Relaxed point defects in In3GaSb4 (I-42m)

Each is one defect in a periodic cell, named by the atoms that it adds and removes. Nearby atoms may have rearranged, and its site needn't be the most stable one. Unless it was free, the lattice is the bulk crystal's, which may come from another functional.

Na in place of one In atom (Ga16In47NaSb64, charge -2), relaxed in r2SCAN+rVV10:
128
Lattice="0 -12.8386 -12.8131 -12.8386 0 -12.8131 12.8386 0 -12.8131" pbc="T T T"
Sb 1.54 -11.31 -33.62
In 3.197 -9.648 -32.043
Sb -1.518 -11.32 -30.501
Sb 4.898 -11.309 -30.492
Sb 1.53 -7.949 -30.495
In -3.209 -12.836 -28.839
In -0.004 -9.629 -28.838
In 6.433 -9.643 -28.816
In 3.192 -6.411 -28.817
Sb -4.75 -11.173 -27.17
Sb 1.676 -11.165 -27.174
Sb 8.123 -11.158 -27.163
Sb -1.674 -8.095 -27.169
Sb 4.746 -8.093 -27.176
Sb 1.671 -4.724 -27.165
In 6.449 -12.834 -25.615
Ga -3.216 -9.629 -25.639
Ga 3.212 -9.626 -25.635
Ga 9.628 -9.616 -25.569
In -6.416 -6.418 -25.61
In -0.006 -6.399 -25.615
In 6.423 -6.421 -25.615
Ga 3.217 -3.228 -25.573
Sb -1.686 -11.155 -24.077
Sb 4.741 -11.156 -24.082
Sb -8.118 -11.149 -24.079
Sb 11.146 -11.142 -24.105
Sb -4.732 -8.103 -24.07
Sb 1.679 -8.1 -24.083
Sb 8.084 -8.075 -24.081
Sb 4.763 -4.764 -24.082
Sb -1.692 -4.713 -24.085
Sb 1.704 -1.696 -24.11
In 9.645 -12.776 -22.454
In 12.783 -9.644 -22.453
In 0.062 -3.191 -22.463
In 3.208 -0.07 -22.451
In 3.213 -12.832 -22.416
In -6.421 -9.643 -22.426
In 0.004 -9.628 -22.417
In 6.429 -9.627 -22.422
In -3.193 -6.408 -22.429
In 3.212 -6.417 -22.421
In 9.633 -6.423 -22.417
In 6.418 -3.215 -22.422
Sb -4.875 -11.299 -20.751
Sb 1.531 -11.306 -20.751
Sb 7.951 -11.315 -20.762
Sb -7.952 -7.956 -20.761
Sb -1.538 -7.957 -20.755
Sb 4.88 -7.962 -20.763
Sb 11.319 -7.952 -20.759
Sb -4.883 -4.882 -20.763
Sb 1.523 -4.886 -20.769
Sb 7.962 -4.88 -20.76
Sb -1.531 -1.534 -20.805
Sb 4.897 -1.531 -20.754
Ga 0.005 -0.002 -19.267
Ga 6.422 -12.834 -19.233
In -3.188 -9.645 -19.178
In 3.212 -9.63 -19.194
In 9.633 -9.632 -19.225
Ga -6.417 -6.419 -19.224
Ga 0.007 -6.414 -19.238
Ga 6.421 -6.423 -19.235
In -9.647 -3.192 -19.177
In -3.192 -3.194 -19.229
In 3.209 -3.214 -19.226
In 9.63 -3.211 -19.193
Sb 4.906 -11.326 -17.682
Sb 7.951 -7.954 -17.685
Sb -4.888 -7.944 -17.665
Sb 1.519 -7.927 -17.686
Sb -7.946 -4.893 -17.665
Sb -1.524 -4.891 -17.682
Sb 4.891 -4.891 -17.686
Sb 11.324 -4.907 -17.68
Sb -4.892 -1.53 -17.681
Sb 1.526 -1.524 -17.687
Sb 7.939 -1.514 -17.678
Sb -1.513 -11.316 -17.622
In 3.197 -12.772 -15.988
In 0.075 -9.632 -15.989
In 6.42 -9.632 -16.026
In -3.188 -6.427 -16.003
In 3.213 -6.418 -16.023
In 9.628 -6.423 -16.026
In -6.429 -3.193 -16.003
In 0.008 -3.211 -16.025
In 6.418 -3.208 -16.028
In 12.763 -3.195 -15.982
In 9.646 -0.064 -15.984
In 3.214 -0.004 -16.025
Sb 4.783 -8.06 -14.364
Sb 8.06 -4.778 -14.368
Sb -4.743 -4.745 -14.363
Sb 1.677 -4.744 -14.354
Sb -8.121 -1.68 -14.352
Sb -1.672 -1.675 -14.361
Sb 4.753 -1.667 -14.355
Sb 1.72 -11.117 -14.331
Sb -1.669 -8.113 -14.349
Sb 11.128 -1.705 -14.315
Ga 3.245 -9.602 -12.877
Ga 9.598 -3.235 -12.883
Na 0.014 -12.826 -12.834
In 0.01 -6.44 -12.8
Ga -3.208 -3.215 -12.821
Ga 3.219 -3.209 -12.824
In -6.445 -0.005 -12.804
In 0.001 0 -12.802
Sb 1.698 -8.124 -11.267
Sb -1.674 -4.74 -11.267
Sb 4.738 -4.734 -11.256
Sb -4.737 -1.683 -11.271
Sb 1.688 -1.683 -11.264
Sb 8.125 -1.689 -11.269
In 3.198 -6.425 -9.613
In -0.001 -3.209 -9.602
In 6.427 -3.192 -9.614
In -3.211 -0.006 -9.604
Sb 1.54 -4.879 -7.939
Sb -1.531 -1.532 -7.937
Sb 4.879 -1.539 -7.939
Ga -0.003 -6.421 -6.417
Ga -6.415 -0.005 -6.415
Ga 0 0.001 -6.381
Sb 1.515 -1.52 -4.81

Na in place of one In atom (Ga16In47NaSb64, charge -1, atomic moments summing to 0.6 μB), relaxed in r2SCAN+rVV10:
128
Lattice="0 -12.8386 -12.8131 -12.8386 0 -12.8131 12.8386 0 -12.8131" pbc="T T T"
Sb 1.537 -11.308 -33.632
In 3.198 -9.643 -32.051
Sb -1.52 -11.317 -30.51
Sb 4.893 -11.309 -30.507
Sb 1.534 -7.947 -30.506
In -3.208 -12.837 -28.846
In -0.001 -9.628 -28.847
In 6.426 -9.642 -28.83
In 3.198 -6.412 -28.83
Sb -4.743 -11.171 -27.179
Sb 1.677 -11.163 -27.184
Sb 8.118 -11.154 -27.173
Sb -1.669 -8.094 -27.179
Sb 4.746 -8.094 -27.188
Sb 1.683 -4.725 -27.175
Ga -3.21 -9.629 -25.65
Ga 3.215 -9.626 -25.647
Ga 9.623 -9.616 -25.579
In -6.415 -6.419 -25.605
In 0.002 -6.4 -25.627
Ga 3.237 -3.241 -25.577
Sb -8.11 -11.156 -24.086
Sb -1.681 -11.157 -24.093
Sb 4.739 -11.161 -24.097
Sb 11.159 -11.152 -24.145
Sb -4.729 -8.107 -24.082
Sb 1.679 -8.102 -24.097
Sb 8.086 -8.083 -24.083
Sb 4.774 -4.775 -24.085
Sb -1.682 -4.726 -24.085
Sb 1.719 -1.716 -24.112
In 9.652 -12.766 -22.464
In 12.776 -9.648 -22.46
In 3.207 -0.067 -22.45
In 3.213 -12.834 -22.424
In -6.418 -9.642 -22.427
In 0.003 -9.63 -22.426
In 6.419 -9.629 -22.426
In -3.195 -6.418 -22.426
In 3.209 -6.421 -22.427
In 0.064 -3.2 -22.45
Sb -4.873 -11.301 -20.761
Sb 1.532 -11.307 -20.761
Sb 7.951 -11.31 -20.772
Sb -7.949 -7.954 -20.773
Sb -1.535 -7.962 -20.759
Sb 4.882 -7.958 -20.769
Sb 11.316 -7.95 -20.77
Sb -4.882 -4.883 -20.774
Sb 1.531 -4.895 -20.764
Sb 7.962 -4.881 -20.771
Sb -1.53 -1.528 -20.818
Sb 4.899 -1.531 -20.762
Ga 0.005 0.001 -19.272
Ga 0.005 -12.836 -19.201
Ga 6.421 -12.832 -19.24
In -3.192 -9.643 -19.184
In 3.213 -9.63 -19.205
In 9.632 -9.629 -19.228
Ga -6.414 -6.42 -19.234
Ga 0.009 -6.424 -19.235
Ga 6.422 -6.419 -19.241
In -9.641 -3.195 -19.183
In -3.192 -3.193 -19.238
In 3.211 -3.211 -19.226
In 9.633 -3.212 -19.206
Sb 4.907 -11.318 -17.692
Sb -4.889 -7.946 -17.676
Sb 1.527 -7.935 -17.69
Sb 7.95 -7.949 -17.692
Sb -7.942 -4.894 -17.68
Sb -1.528 -4.89 -17.694
Sb 4.894 -4.89 -17.69
Sb 11.319 -4.906 -17.691
Sb -4.89 -1.531 -17.693
Sb 1.525 -1.523 -17.695
Sb 7.942 -1.525 -17.691
Sb -1.516 -11.317 -17.636
In 3.206 -12.781 -15.991
In 0.058 -9.632 -15.992
In 6.425 -9.631 -16.027
In -3.191 -6.424 -16.015
In 3.211 -6.414 -16.024
In 9.631 -6.424 -16.027
In -6.424 -3.195 -16.017
In 0.005 -3.21 -16.031
In 6.417 -3.206 -16.026
In 12.781 -3.202 -15.993
In 9.638 -0.054 -15.991
In 3.213 -0.002 -16.032
Sb 1.737 -11.099 -14.35
Sb -1.676 -8.11 -14.36
Sb 4.778 -8.064 -14.375
Sb 8.066 -4.773 -14.376
Sb -4.739 -4.741 -14.375
Sb 1.673 -4.744 -14.363
Sb -8.114 -1.685 -14.359
Sb -1.671 -1.674 -14.37
Sb 4.747 -1.668 -14.363
Sb 11.108 -1.73 -14.347
Ga 3.247 -9.594 -12.85
Ga 9.597 -3.243 -12.852
In -6.406 -6.427 -12.814
In 0.005 -6.437 -12.808
Ga -3.209 -3.211 -12.832
Ga 3.215 -3.21 -12.834
Na -12.804 -0.026 -12.846
In -6.438 -0.004 -12.814
In 0.006 -0.001 -12.81
In 6.445 0.001 -12.81
Sb 1.69 -8.113 -11.269
Sb -1.676 -4.736 -11.281
Sb 4.736 -4.732 -11.269
Sb -4.735 -1.678 -11.282
Sb 1.688 -1.684 -11.274
Sb 8.119 -1.684 -11.269
In -3.202 -6.419 -9.613
In 3.202 -6.418 -9.611
In -6.416 -3.21 -9.613
In -0.002 -3.208 -9.609
In 6.422 -3.195 -9.612
In -3.205 -0.004 -9.612
Sb 1.54 -4.876 -7.946
Sb -1.526 -1.528 -7.943
Sb 4.879 -1.537 -7.946
Ga -0.003 -6.419 -6.425
Ga -6.409 -0.007 -6.421
Sb 1.523 -1.52 -4.822
